Relaxed structures: Fm-3m Na2O(111) on R-3m GeSb2Te4(0001)

4 cells of Na2O(111) on 3 of GeSb2Te4(0001), with [1-10] along [10-10]; the film is strained by −4.5% and −4.5% in the plane and +3.6% along its normal. The learned potential PET-MAD placed the film on the substrate, for up to three pairs of terminations. DFT then relaxed up to 6 Å on each side of the interface, with the rest of the substrate held and the rest of the film rigid, and the same atoms of each slab alone.

The interface (6 Ge, 48 Na, 24 O, 12 Sb and 24 Te atoms), relaxed in r2SCAN+rVV10:
114
Lattice="0 7.3783 0 -6.3898 -3.6891 0 0 0 60.48" pbc="T T F"
Te -6.388 -1.229 7.479
Te -2.128 -1.229 7.479
Te -4.258 2.46 7.479
Sb -6.384 1.232 9.178
Sb -2.124 1.232 9.178
Sb -4.254 4.921 9.178
Te -6.388 -3.687 11.188
Te -4.258 0.002 11.188
Te -2.129 3.691 11.188
Ge -2.13 -1.23 12.845
Ge -4.26 2.459 12.845
Ge 0 2.459 12.845
Te -4.26 -2.459 14.534
Te -2.13 1.23 14.534
Te 0 4.919 14.534
Sb -4.26 0 16.542
Sb 0 0 16.542
Sb -2.13 3.689 16.542
Te -2.13 -1.23 18.242
Te -4.26 2.459 18.242
Te 0 2.459 18.242
Te -4.26 -2.459 21.197
Te -2.13 1.23 21.197
Te 0 4.919 21.197
Sb -4.26 0 22.897
Sb 0 0 22.897
Sb -2.13 3.689 22.897
Te -2.13 -1.23 24.906
Te -4.26 2.459 24.906
Te 0 2.459 24.906
Ge -4.26 -2.459 26.595
Ge -2.13 1.23 26.595
Ge 0 4.919 26.595
Te -6.381 -3.684 28.281
Te -4.259 -0.011 28.282
Te -2.138 3.693 28.281
Sb -2.117 -1.223 30.255
Sb -4.271 2.444 30.26
Sb -0.019 2.475 30.259
Te -4.257 4.918 31.901
Te -6.387 1.227 32.016
Te -2.129 1.227 31.999
Na -1.116 -0.631 34.862
Na -4.292 1.202 34.861
Na -1.116 3.038 34.863
Na -4.308 4.89 34.975
O -3.239 -0.639 35.848
O -3.239 3.043 35.849
O -0.046 4.891 35.818
O -0.051 1.202 35.85
Na -5.378 -0.628 36.637
Na -2.177 1.202 36.64
Na -5.379 3.032 36.639
Na -2.16 4.892 36.635
Na -3.242 -0.643 38.253
Na -0.048 1.202 38.252
Na -3.241 3.048 38.253
Na -0.048 4.891 38.261
O -5.373 -0.641 39.109
O -2.177 1.202 39.113
O -5.373 3.046 39.109
O -2.176 4.891 39.11
Na -4.308 -2.487 39.944
Na -1.113 -0.641 39.946
Na -4.306 1.202 39.944
Na -1.113 3.045 39.946
Na -5.373 -0.642 41.55
Na -2.178 1.202 41.55
Na -5.373 3.047 41.55
Na -2.178 4.891 41.55
O -4.308 -2.486 42.389
O -1.113 -0.641 42.389
O -4.308 1.203 42.389
O -1.113 3.048 42.389
Na -3.244 -0.641 43.222
Na -0.049 1.204 43.222
Na -3.244 3.048 43.222
Na -0.049 4.893 43.222
Na -4.308 -2.487 44.816
Na -1.113 -0.642 44.816
Na -4.308 1.202 44.816
Na -1.113 3.047 44.816
O -3.243 -0.641 45.656
O -0.048 1.203 45.656
O -3.243 3.048 45.656
O -0.048 4.892 45.656
Na -5.373 -0.641 46.489
Na -2.179 1.203 46.489
Na -5.373 3.048 46.489
Na -2.179 4.893 46.489
Na -3.243 -0.642 48.083
Na -0.048 1.202 48.083
Na -3.243 3.047 48.083
Na -0.048 4.892 48.083
O -5.37 -0.642 48.912
O -2.175 1.202 48.912
O -5.37 3.047 48.912
O -2.175 4.891 48.912
Na -4.309 -2.488 49.743
Na -1.114 -0.643 49.743
Na -4.309 1.202 49.743
Na -1.114 3.046 49.743
Na -5.367 -0.641 51.33
Na -2.172 1.204 51.33
Na -5.367 3.048 51.33
Na -2.172 4.893 51.33
O -4.303 -2.484 52.171
O -1.108 -0.64 52.171
O -4.303 1.205 52.171
O -1.108 3.049 52.171
Na -3.24 -0.643 53.049
Na -0.045 1.202 53.049
Na -3.24 3.047 53.049
Na -0.045 4.891 53.049

The strained slab of Fm-3m Na2O(111) alone (48 Na and 24 O atoms), relaxed in r2SCAN+rVV10:
72
Lattice="0 7.3783 0 -6.3898 -3.6891 0 0 0 32" pbc="T T F"
Na -1.116 3.045 6.95
Na -4.311 -2.489 6.95
Na -1.116 -0.644 6.95
Na -4.31 1.2 6.95
O -3.246 -0.644 7.825
O -0.051 1.2 7.825
O -3.246 3.045 7.824
O -0.051 4.889 7.825
Na -5.376 -0.644 8.656
Na -2.181 1.2 8.657
Na -5.376 3.045 8.656
Na -2.181 4.89 8.656
Na -3.246 -0.643 10.254
Na -0.051 1.202 10.254
Na -3.246 3.046 10.253
Na -0.051 4.89 10.254
O -5.376 -0.643 11.095
O -2.181 1.202 11.095
O -5.376 3.046 11.095
O -2.182 4.891 11.095
Na -4.311 -2.488 11.935
Na -1.116 -0.643 11.934
Na -4.311 1.202 11.934
Na -1.117 3.046 11.935
Na -5.377 -0.641 13.523
Na -2.182 1.203 13.523
Na -5.377 3.048 13.523
Na -2.182 4.892 13.523
O -4.312 -2.485 14.362
O -1.117 -0.641 14.362
O -4.312 1.204 14.362
O -1.117 3.048 14.362
Na -3.247 -0.64 15.196
Na -0.052 1.204 15.196
Na -3.247 3.049 15.196
Na -0.052 4.893 15.196
Na -4.312 -2.486 16.79
Na -1.117 -0.641 16.79
Na -4.312 1.203 16.79
Na -1.117 3.048 16.79
O -3.247 -0.641 17.629
O -0.052 1.204 17.629
O -3.247 3.048 17.629
O -0.052 4.893 17.629
Na -5.377 -0.64 18.462
Na -2.182 1.204 18.462
Na -5.377 3.049 18.462
Na -2.182 4.893 18.462
Na -3.247 -0.641 20.057
Na -0.052 1.203 20.057
Na -3.247 3.048 20.057
Na -0.052 4.892 20.057
O -5.374 -0.642 20.885
O -2.179 1.203 20.885
O -5.374 3.048 20.885
O -2.179 4.892 20.885
Na -4.313 -2.487 21.716
Na -1.118 -0.642 21.716
Na -4.313 1.202 21.716
Na -1.118 3.047 21.716
Na -5.371 -0.64 23.303
Na -2.176 1.205 23.303
Na -5.371 3.049 23.303
Na -2.176 4.894 23.303
O -4.306 -2.483 24.145
O -1.112 -0.639 24.145
O -4.306 1.206 24.145
O -1.112 3.05 24.145
Na -3.244 -0.642 25.023
Na -0.049 1.203 25.023
Na -3.244 3.047 25.023
Na -0.049 4.892 25.023
